Relaxed structures: amorphous In33Ga26Sn22Zn19 oxide

A learned potential made each cell by melting and quenching, and DFT then relaxed it at 0 K.

A cell of the glass, with its volume free (Ga11In13O62Sn9Zn8), relaxed in r2SCAN+rVV10:
103
Lattice="10.9037 0 0 0 10.9037 0 0 0 10.9037" pbc="T T T"
O 7.054 5.4 0.162
Zn 8.909 4.678 0.3
Sn 6.076 7.249 0.506
Ga 1.251 8.694 0.546
O 2.602 1.855 0.637
O 10.108 3.1 0.645
O 7.479 2.509 0.684
O 5.876 9.401 0.703
O 9.833 0.359 1.03
O 1.91 4.764 1.141
O 4.403 6.294 1.124
O 10.382 8.69 1.19
O 4.856 3.533 1.485
O 9.828 5.642 1.925
O 1.716 10.084 1.924
Sn 9.059 1.979 1.969
In 8.875 7.455 1.975
Zn 2.72 0.964 2.241
O 1.646 7.403 2.169
Ga 4.151 4.98 2.406
O 6.815 7.72 2.419
In 6.172 2.443 2.624
Sn 5.761 9.867 2.599
Sn 10.603 10.185 2.591
O 4.638 0.631 2.708
O 7.393 0.626 2.693
Sn 0.966 5.537 2.741
O 4.378 8.481 2.906
O 8.147 3.225 3.269
O 8.946 9.203 3.363
Sn 2.517 8.717 3.469
O 0.203 3.842 3.648
O 9.916 0.922 3.661
O 2.815 4.796 3.731
O 5.514 5.397 3.68
O 2.376 1.557 4.091
Ga 6.385 6.956 4.076
In 9.267 4.713 4.244
O 0.614 9.394 4.27
O 5.184 2.599 4.408
O 0.034 6.43 4.377
O 8.186 6.53 4.426
Sn 8.183 0.101 4.533
Ga 4.15 1.043 4.597
O 6.364 10.101 4.554
O 3.239 10.123 4.806
O 2.528 7.353 4.983
In 1.658 3.286 5.121
In 9.588 8.013 5.078
In 4.701 4.433 5.32
O 5.616 7.815 5.489
In 1.421 10.902 5.581
O 9.042 9.822 5.946
Ga 1.137 6.656 6.009
O 0.63 1.789 6.204
Ga 3.905 7.466 6.17
Ga 5.371 9.733 6.177
O 4.793 0.64 6.316
O 8.01 1.242 6.252
O 9.327 4.086 6.33
O 3.495 3.15 6.525
Zn 9.747 2.17 6.577
O 6.308 4.027 6.622
O 1.3 4.875 6.565
O 10.374 7.211 6.816
O 4.198 5.829 6.89
O 4.037 8.926 7.221
In 5.406 2.26 7.406
O 0.863 10.016 7.391
O 6.537 9.846 7.617
Sn 7.92 4.387 7.726
Sn 8.36 10.587 7.721
O 1.782 7.344 7.774
Zn 3.036 4.434 7.904
O 7.485 6.31 8.133
In 0.093 5.311 8.264
Zn 5.483 6.315 8.322
Ga 0.205 8.366 8.298
O 9.714 1.101 8.446
O 9.217 8.971 8.599
Ga 0.518 0.327 8.754
O 7.094 2.904 8.816
Zn 2.954 8.777 8.768
O 1.586 1.719 9.17
O 9.373 4.356 9.165
Ga 8.621 7.274 9.24
O 4.732 2.098 9.402
O 1.705 4.57 9.37
O 4.457 4.961 9.4
O 10.436 6.913 9.496
O 5.419 7.773 9.583
In 5.738 9.918 9.588
O 3.716 10.378 9.656
O 7.701 10.861 9.737
Ga 3.231 1.195 9.928
Zn 8.321 1.826 9.914
O 0.486 9.719 9.912
O 2.44 7.866 10.393
In 5.79 3.69 10.503
In 2.928 5.912 10.563
Zn 9.26 9.785 10.621
In 1.142 3.138 10.85
O 8.056 7.905 10.903

A cell of the glass, with its volume free (Ga10In14O61Sn9Zn7), relaxed in r2SCAN+rVV10:
101
Lattice="10.8432 0 0 0 10.8432 0 0 0 10.8432" pbc="T T T"
O 10.669 0.084 0.306
Zn 3.603 7.478 0.54
O 9.901 3.165 0.772
Zn 6.525 6.014 0.775
Ga 8.103 2.476 0.883
O 7.065 4.082 0.867
O 10.119 6.287 0.91
In 5.861 10.541 0.875
O 1.72 8.254 1.076
O 4.492 5.917 1.303
O 3.82 3.228 1.532
O 1.448 4.708 1.542
O 1.545 1.921 1.564
Ga 10.466 4.631 1.754
O 6.456 1.764 1.926
Ga 5.615 3.433 1.864
Ga 0.217 7.653 1.925
O 9.709 8.935 1.917
O 8.7 0.864 2.026
Ga 10.258 10.722 2.129
O 4.098 10.706 2.201
Ga 2.499 0.627 2.444
O 6.687 7.011 2.437
Zn 7.93 8.442 2.522
O 6.669 9.994 2.778
Sn 2.376 3.697 2.962
Sn 4.895 6.257 3.246
O 0.993 10.542 3.163
O 5.655 4.334 3.427
O 9.77 5.098 3.371
O 3.936 8.055 3.568
Sn 7.456 1.137 3.661
O 0.63 7.392 3.73
O 2.767 1.881 3.859
O 10.052 1.957 3.86
O 3.177 5.297 3.912
Sn 4.886 9.826 3.862
O 8.746 8.059 4.375
O 7.728 2.959 4.6
O 1.09 3.794 4.644
O 5.628 0.819 4.741
Ga 10.024 6.669 4.68
In 1.876 8.762 4.787
In 0.849 1.4 4.867
Sn 9.677 3.659 4.853
O 3.266 10.298 5.024
O 5.695 6.22 5.144
O 8.148 0.161 5.246
Zn 7.23 7.376 5.233
O 5.944 9.023 5.416
In 6.199 4.102 5.476
In 3.79 1.447 5.758
O 9.142 5.448 5.761
In 9.409 9.569 5.805
In 2.787 4.784 5.885
O 0.502 10.377 5.924
O 4.346 3.408 6.082
O 2.691 7.523 6.255
O 10.5 7.809 6.31
In 4.818 7.641 6.55
O 1.871 1.876 6.648
O 9.971 2.89 6.706
In 6.5 10.697 6.677
O 7.06 7.207 7.195
O 1.429 5.24 7.321
O 7.023 4.322 7.468
Zn 8.37 5.746 7.53
O 4.173 5.92 7.542
O 6.792 1.662 7.648
O 4.367 0.7 7.65
O 8.207 9.747 7.749
In 1.022 0.441 7.831
Zn 0.469 3.704 7.957
Ga 10.296 8.039 8.078
O 5.419 9.138 8.095
In 8.458 2.831 8.207
Sn 2.405 6.763 8.232
Zn 5.606 5.159 8.651
O 2.578 8.794 8.687
Ga 5.336 2.005 8.767
O 10.658 9.706 8.753
O 10.384 1.565 8.926
O 9.587 4.643 8.864
Sn 7.058 8.229 8.967
O 8.923 7.305 9.088
O 0.594 7.108 9.221
Sn 4.002 10.176 9.193
O 4.77 3.593 9.443
In 8.939 10.788 9.629
O 2.148 0.342 9.666
O 1.5 3.397 9.676
O 6.349 6.561 9.812
Ga 10.051 6.03 9.946
O 7.955 1.764 10.04
O 2.989 6.2 10.027
O 5.1 0.772 10.135
In 1.212 9.341 10.302
O 7.449 9.55 10.486
Sn 0.561 1.984 10.686
In 3.148 4.286 10.69
O 4.501 9.086 10.828

A cell of the glass, with its volume free (Ga11In13O62Sn9Zn8), relaxed in r2SCAN+rVV10:
103
Lattice="10.7826 0 0 0 10.7826 0 0 0 10.7826" pbc="T T T"
O 9.958 6.768 0.057
O 9.791 3.906 0.162
In 2.459 1.116 0.256
Zn 8.705 2.326 0.289
Sn 5.367 2.374 0.385
In 8.057 7.941 0.594
O 6.065 8.869 0.606
Zn 4.161 9.115 0.719
Ga 10.297 10.49 0.721
O 1.901 3.09 0.931
O 7.317 5.89 0.994
Sn 6.923 10.612 1.183
In 0.897 7.314 1.269
O 9.973 1.335 1.414
O 7.12 1.829 1.411
O 4.182 1.185 1.455
O 2.808 5.958 1.503
In 9.4 5.21 1.648
O 4.783 3.973 1.654
O 0.129 9.221 1.926
Ga 2.862 4.197 2.261
O 8.105 9.197 2.281
O 1.747 0.549 2.44
O 3.468 8.95 2.511
In 0.462 2.459 2.643
Sn 6.224 5.017 2.576
O 7.984 4.051 2.702
O 0.47 4.714 2.653
O 5.463 6.856 2.76
O 9.8 6.947 2.793
O 5.939 10.438 2.925
Zn 3.434 1.257 3.288
Sn 3.452 7.046 3.259
Ga 1.745 9.622 3.262
O 1.508 7.58 3.359
Ga 9.454 8.661 3.43
O 2.339 2.925 3.622
In 6.224 8.543 3.801
O 3.454 5.131 3.961
O 9.867 2.512 4.18
In 0.183 5.977 4.388
Ga 6.061 0.628 4.473
O 4.733 1.828 4.573
O 6.343 4.627 4.581
O 10.377 9.751 4.631
Sn 8.195 3.543 4.659
O 8.05 8.062 4.656
O 7.575 1.541 4.875
O 2.565 10.169 4.934
O 4.353 7.578 5.039
O 8.997 5.372 5.167
Ga 2.603 3.903 5.269
In 9.464 0.753 5.365
O 5.756 9.832 5.445
O 0.86 4.42 5.681
O 0.912 7.239 5.884
In 5.112 5.564 6.011
Ga 8.111 6.787 5.992
Sn 3.944 9.261 6.156
Zn 2.107 0.846 6.385
O 0.281 1.591 6.379
Zn 4.869 2.064 6.491
O 2.953 2.634 6.596
O 8.694 3.137 6.668
O 3.248 5.173 6.675
In 10.629 8.829 6.716
O 6.443 6.896 6.829
Sn 10.67 3.439 7.103
O 3.878 0.2 7.222
O 5.582 3.87 7.301
O 9.183 7.437 7.287
O 9.277 10.476 7.294
In 1.787 6.35 7.571
O 1.251 10.201 7.571
O 6.292 1.376 7.722
O 3.294 8.143 7.747
Sn 7.299 3.127 8.215
Zn 3.622 3.692 8.269
O 0.009 5.145 8.281
Zn 10.716 0.765 8.398
O 5.994 9.51 8.354
Ga 6.147 7.726 8.506
O 0.727 2.541 8.729
O 8.089 4.986 8.675
O 0.594 7.794 8.667
In 7.714 10.722 8.658
Ga 4.836 0.337 8.825
Ga 9.489 6.459 8.862
Sn 2.025 9.153 9.112
O 8.632 1.828 9.152
O 2.545 5.071 9.32
O 5.253 6.42 9.534
O 7.744 7.33 9.454
O 3.949 2.167 9.6
Ga 6.837 5.498 9.973
O 3.521 10.267 9.974
O 6.43 3.649 10.069
In 0.86 4.073 10.102
O 6.108 0.631 10.217
O 0.838 10.684 10.188
Zn 3.559 6.295 10.446
O 8.623 10.048 10.647
O 2.48 7.984 10.736

A cell of the glass, with its volume free (Ga10In14O62Sn9Zn8), relaxed in r2SCAN+rVV10:
103
Lattice="10.8539 0 0 0 10.8539 0 0 0 10.8539" pbc="T T T"
O 5.431 2.778 0.162
O 6.391 5.377 0.326
O 9.004 6.37 0.375
In 2.466 8.976 0.406
O 4.474 8.025 0.472
Sn 9.314 2.004 0.609
O 0.981 4.685 0.746
O 0.823 7.778 0.915
Ga 4.807 6.253 1.066
O 6.855 9.353 1.129
Ga 6.442 3.805 1.222
O 4.723 0.131 1.395
In 6.806 0.589 1.614
O 2.939 2.252 1.805
O 7.891 2.853 1.778
Ga 1.397 3.222 1.843
Zn 9.841 9.453 1.788
Zn 7.943 7.071 1.877
O 8.917 0.425 2.019
O 3.399 5.574 1.978
Ga 5.088 9.004 1.975
O 10.69 2.289 2.077
In 1.381 6.162 2.213
O 5.95 7.074 2.402
O 3.123 8.777 2.45
O 6.074 4.281 2.94
O 0.381 10.253 2.899
O 8.875 8.338 3.097
In 4.156 1.007 3.227
O 1.394 4.315 3.426
Zn 3.494 4.293 3.402
O 6.395 1.433 3.508
O 5.541 9.778 3.639
Sn 10.156 0.918 3.651
Ga 7.362 3.039 3.701
O 8.241 5.883 3.719
O 0.571 7.198 3.793
In 1.687 9.032 4.003
Sn 6.237 5.946 4.152
O 4.149 2.757 4.258
In 7.471 9.273 4.333
O 9.018 2.53 4.43
O 3.163 10.642 4.641
Zn 0.01 3.641 4.682
O 0.751 1.784 4.796
O 4.41 5.387 4.762
Sn 9.713 6.859 4.787
O 6.012 7.714 5.097
O 8.895 10.729 5.091
Ga 4.52 9.179 5.174
O 6.819 4.106 5.386
O 3.026 8.091 5.631
O 10.058 5.025 5.767
O 8.462 8.088 5.838
O 0.744 9.889 5.796
Zn 8.063 1.388 5.948
Sn 5.052 3.026 5.977
Sn 1.906 0.667 6.108
In 3.714 6.224 6.463
O 0.026 7.438 6.541
O 5.561 9.909 6.494
O 3.285 2.048 6.556
O 6.327 1.705 6.735
Zn 8.206 4.322 6.79
In 9.754 9.412 6.917
Zn 6.761 8.29 7.064
O 4.293 4.283 7.314
O 8.732 2.422 7.509
O 2 5.597 7.451
Ga 10.74 5.818 7.547
O 5.234 7.096 7.541
In 1.754 8.525 7.478
O 2.907 10.397 7.542
O 0.834 1.582 7.665
In 2.171 3.371 7.658
Ga 4.713 10.772 7.917
O 8.837 5.742 7.987
O 7.982 9.638 8.051
O 0.31 4.122 8.414
O 0.202 9.461 8.534
Ga 10.197 2.594 8.621
O 6.721 4.188 8.625
O 4.911 1.464 8.936
In 7.024 2.058 8.859
Zn 0.978 0.212 9.2
O 0.356 6.671 9.223
O 2.825 8.091 9.238
Sn 4.819 7.723 9.344
O 5.471 9.662 9.298
In 4.794 4.051 9.367
O 6.927 7.428 9.613
O 2.817 3.342 9.675
Sn 7.922 5.482 9.744
In 1.866 5.363 9.836
O 10.557 1.464 10.044
Sn 7.491 9.442 10.002
O 8.779 3.456 10.09
O 4.018 5.85 10.079
O 7.674 0.765 10.435
Ga 10.304 7.558 10.504
O 2.298 0.012 10.553
In 3.71 1.487 10.801
O 9.365 9.115 10.779

A cell of the glass, with its volume free (Ga11In13O62Sn9Zn8), relaxed in r2SCAN+rVV10:
103
Lattice="11.0358 0 0 0 11.0358 0 0 0 11.0358" pbc="T T T"
O 4.56 0.407 0.033
O 1.277 1.068 0.261
Sn 6.96 7.59 0.286
O 1.238 6.324 0.443
O 3.786 5.503 0.536
Zn 8.357 4.054 0.641
In 10.236 6.275 0.669
O 6.061 9.356 0.67
In 5.259 4.162 0.777
O 8.835 7.829 0.856
O 3.808 2.627 0.966
O 6.892 0.974 1.117
Ga 1.547 8.047 1.296
O 9.535 2.543 1.614
O 0.867 3.534 1.559
Ga 4.926 1.233 1.712
O 9.9 10.597 1.704
Zn 0.846 0.047 1.808
Ga 8.637 0.921 1.882
O 6.921 3.934 1.985
In 2.362 4.874 1.963
O 2.193 9.638 1.995
O 9.292 5.177 2.223
O 6.142 7.212 2.228
O 0.053 7.672 2.483
O 2.565 6.965 2.64
Sn 5.835 9.276 2.652
Ga 10.487 3.81 2.758
In 9.414 8.789 2.9
O 4.509 10.812 2.89
O 4.094 4.586 3.144
O 5.327 2.178 3.348
O 7.597 9.78 3.268
Ga 7.068 2.674 3.411
In 7.494 5.719 3.369
O 1.526 0.574 3.631
O 8.207 1.269 3.669
O 0.753 5.087 3.672
In 4.325 6.622 3.734
Ga 1.065 6.99 3.926
Sn 2.78 9.97 3.891
O 8.632 7.233 4.103
O 4.727 8.665 4.227
O 10.556 2.942 4.405
O 7.759 3.917 4.534
Zn 4.788 1.098 4.817
O 1.889 8.474 4.798
O 5.94 5.863 4.908
Sn 1.129 1.97 5.041
O 9.905 9.524 5.049
In 8.087 10.743 5.146
In 4.204 4.091 5.227
O 3.157 2.218 5.41
Ga 11.003 4.755 5.446
O 3.199 5.9 5.435
O 6.138 0.09 5.714
O 0.325 6.649 5.665
O 3.633 10.601 5.667
In 9.306 7.304 6.016
Ga 5.272 9.487 6.001
O 9.356 5.138 6.262
O 1.049 3.57 6.375
O 0.937 0.608 6.482
O 5.649 3.311 6.535
Sn 7.602 4.149 6.499
O 6.955 8.654 6.471
Zn 5.872 6.913 6.575
In 2.266 7.273 6.683
O 9.091 0.292 6.874
O 4.335 8.207 7.025
Sn 10.679 10.041 6.957
In 2.915 0.764 7.222
O 1.366 8.978 7.49
O 7.041 5.723 7.611
O 9.541 8.439 7.675
O 7.753 2.862 7.961
Zn 1.533 4.031 8.112
O 1.642 5.924 8.213
Ga 5.729 2.484 8.326
Zn 7.766 8.928 8.311
O 3.815 2.216 8.456
In 8.479 1.045 8.673
O 4.498 6.077 8.779
O 6.332 0.803 8.895
O 10.86 10.549 8.936
Zn 4.603 8.091 8.968
O 2.717 11 9.11
Ga 6.143 5.409 9.199
O 6.485 7.887 9.405
Sn 1.483 9.485 9.44
O 1.603 3.131 9.768
O 5.801 3.655 9.789
In 2.724 6.091 9.931
O 8.036 10.194 9.876
O 2.973 8.239 10.016
Sn 3.033 1.61 10.336
O 9.571 1.434 10.351
O 9.92 4.449 10.593
Ga 6.373 10.983 10.589
Zn 9.867 10.255 10.674
O 6.956 5.632 10.917
Sn 11.003 2.69 10.959
O 0.427 8.944 11.032

A cell of the glass, with its volume free (Ga10In14O61Sn9Zn7), relaxed in r2SCAN+rVV10:
101
Lattice="10.9446 0 0 0 10.9446 0 0 0 10.9446" pbc="T T T"
In 2.556 1.154 0.127
Zn 8.376 1.91 0.205
Sn 4.115 8.861 0.177
Zn 3.28 5.496 0.267
O 9.917 4.68 0.499
Sn 10.69 6.65 0.54
Zn 7.258 7.338 0.576
In 10.701 10.425 0.665
O 6.008 8.77 0.93
O 6.949 2.703 1.099
O 3.578 2.661 1.273
O 4.225 10.777 1.274
In 7.783 4.661 1.427
O 9.698 1.3 1.466
O 1.495 0.06 1.65
Zn 10.518 3.297 1.747
O 8.934 7.022 1.692
O 3.067 8.37 1.837
O 6.276 5.92 2.004
O 2.824 5.501 2.09
In 6.09 10.389 2.109
O 0.451 7.317 2.315
O 9.541 9.761 2.309
Sn 2.947 10.176 2.82
O 9.016 3.912 2.888
Ga 2.204 7.014 2.942
O 0.9 2.888 2.96
In 2.863 3.591 2.984
Ga 9.792 8.067 3.012
Ga 9.079 0.475 3.062
O 7.267 0.604 3.221
Ga 5.748 5.75 3.719
O 4.801 9.941 3.753
O 4.306 4.673 4.213
O 2.305 8.625 4.217
O 2.019 0.33 4.289
Ga 8.575 4.516 4.515
O 1.736 6.006 4.545
Zn 0.522 10.138 4.45
O 10.057 0.633 4.623
O 4.649 1.64 4.566
O 6.762 4.363 4.56
O 5.845 7.295 4.712
O 10.382 8.595 4.709
In 0.314 2.468 4.919
In 6.25 0.163 5.132
O 2.361 3.281 5.208
In 4.218 8.566 5.255
O 7.736 9.578 5.31
O 8.747 6.18 5.392
Zn 0.683 7.333 5.438
Sn 5.536 3.101 5.578
O 9.808 3.734 5.628
Sn 3.062 5.145 5.822
In 2.85 1.199 5.948
O 7.016 1.884 6.119
In 7.315 7.523 6.187
O 3.541 7.038 6.409
O 5.114 9.983 6.525
In 9.225 10.328 6.535
O 0.911 1.647 6.786
Ga 9.715 5.128 6.847
O 4.709 4.352 6.856
O 0.041 6.459 6.973
O 4.327 1.801 7.242
O 2.702 10.535 7.562
O 9.31 1.082 7.671
O 2.479 4.996 7.793
O 8.125 8.653 7.777
O 10.635 9.242 7.798
O 8.274 4.828 7.947
O 6.13 6.626 7.926
Zn 7.575 1.925 8.058
Sn 4.616 0.047 8.288
O 10.77 4.217 8.364
In 4.15 7.119 8.396
In 3.478 3.253 8.532
Sn 10.931 2.022 8.571
O 2.049 7.74 8.597
O 6.642 0.225 8.726
Sn 0.99 5.98 8.666
Ga 6.561 5.016 8.77
Sn 1.385 9.635 8.819
O 6.429 3.174 9.021
Ga 9.537 8.333 9.111
Ga 6.947 9.386 9.084
O 5.058 9.136 9.172
O 9.975 6.522 9.493
O 1.743 2.493 9.552
Ga 9.226 4.587 9.6
O 0.325 0.277 9.73
O 9.3 2.653 9.732
O 4.253 1.366 9.816
O 4.366 4.49 9.952
O 8.175 8.832 10.334
O 2.704 10.007 10.264
O 7.514 5.493 10.418
O 4.196 7.021 10.453
O 1.38 5.828 10.624
O 10.923 8.606 10.569
In 5.287 2.861 10.898
